Relaxed structures: In0.9375Ga0.0625As0.8125Sb0.1875/In0.1875Al0.8125As0.0625Sb0.9375 on GaSb(001)

Each layer is strained to the substrate's lattice, and an alloy is one quasirandom cell.

A superlattice of the two layers (Al20As20GaIn27Sb28), relaxed in r2SCAN:
96
Lattice="8.6394 0 0 0 8.6394 0 0 0 37.3795" pbc="T T T"
In 0.091 0.032 0.729
In 4.218 0 0.722
In 8.629 4.296 0.745
In 4.337 4.329 0.82
Sb 6.471 0.026 2.344
As 2.137 4.305 2.266
As 6.51 4.298 2.321
As 2.159 0.035 2.353
In 2.101 6.446 3.783
In 2.174 2.221 3.88
In 6.565 6.381 3.907
In 6.461 2.264 3.998
As 0.036 2.195 5.424
As 0.053 6.443 5.423
As 4.282 2.308 5.509
Sb 4.292 6.367 5.496
In 0.092 0 6.881
In 4.227 0.104 6.957
In 0.018 4.314 6.99
Ga 4.302 4.248 7.055
As 2.248 4.3 8.438
As 6.392 4.297 8.437
As 2.14 0.009 8.531
Sb 6.5 0.006 8.525
In 2.169 2.195 10.009
In 2.18 6.435 9.991
In 6.467 2.265 10.113
In 6.454 6.359 10.092
As 0.034 2.22 11.542
As 0.031 6.414 11.546
As 4.282 2.183 11.588
As 4.281 6.442 11.587
In 0.077 0.011 12.972
In 0.027 4.301 13.143
In 4.291 4.313 13.145
In 4.234 8.632 13.062
As 2.121 0.017 14.634
Sb 6.509 0.01 14.649
As 6.478 4.287 14.634
As 2.159 4.298 14.677
In 2.094 6.481 16.134
In 2.158 2.156 16.214
In 6.555 6.367 16.215
In 6.47 2.247 16.298
As 4.291 2.152 17.826
As 0.02 2.258 17.774
As 0.028 6.368 17.765
Sb 4.3 6.485 17.833
Al 0.023 4.314 19.15
Al 4.308 0.111 19.244
Al 4.295 4.206 19.212
In 0.007 8.631 19.182
Sb 2.153 4.307 20.747
Sb 6.484 4.299 20.705
Sb 6.408 0.015 20.839
Sb 2.227 0.006 20.882
Al 6.474 2.196 22.331
Al 6.446 6.438 22.296
Al 2.162 2.211 22.353
Al 2.19 6.42 22.355
Sb 8.614 6.359 23.832
Sb 4.324 2.191 23.897
Sb 8.632 2.265 23.852
Sb 4.343 6.44 23.928
Al 4.309 0.011 25.415
In 0.023 8.631 25.431
Al 4.415 4.298 25.509
Al 8.544 4.308 25.524
As 6.465 4.234 26.911
Sb 6.393 0.087 27.012
Sb 2.175 4.322 26.982
Sb 2.257 8.637 27.093
Al 6.447 2.3 28.47
In 6.445 6.364 28.495
Al 2.193 2.2 28.579
Al 2.2 6.442 28.581
Sb 8.61 2.272 30.021
Sb 4.352 2.208 30.135
Sb 0.063 6.386 30.112
Sb 4.262 6.455 30.226
Al 4.331 0.03 31.689
In 8.625 0.034 31.686
Al 0.001 4.303 31.717
Al 4.32 4.309 31.758
Sb 2.245 0.021 33.326
Sb 6.392 0.004 33.343
Sb 2.15 4.308 33.273
Sb 6.49 4.327 33.294
Al 2.166 6.461 34.831
Al 2.182 2.188 34.853
Al 6.458 2.172 34.861
Al 6.473 6.478 34.876
Sb 0.009 2.166 36.343
Sb 4.313 2.199 36.41
Sb 4.301 6.449 36.395
Sb 0.017 6.482 36.384
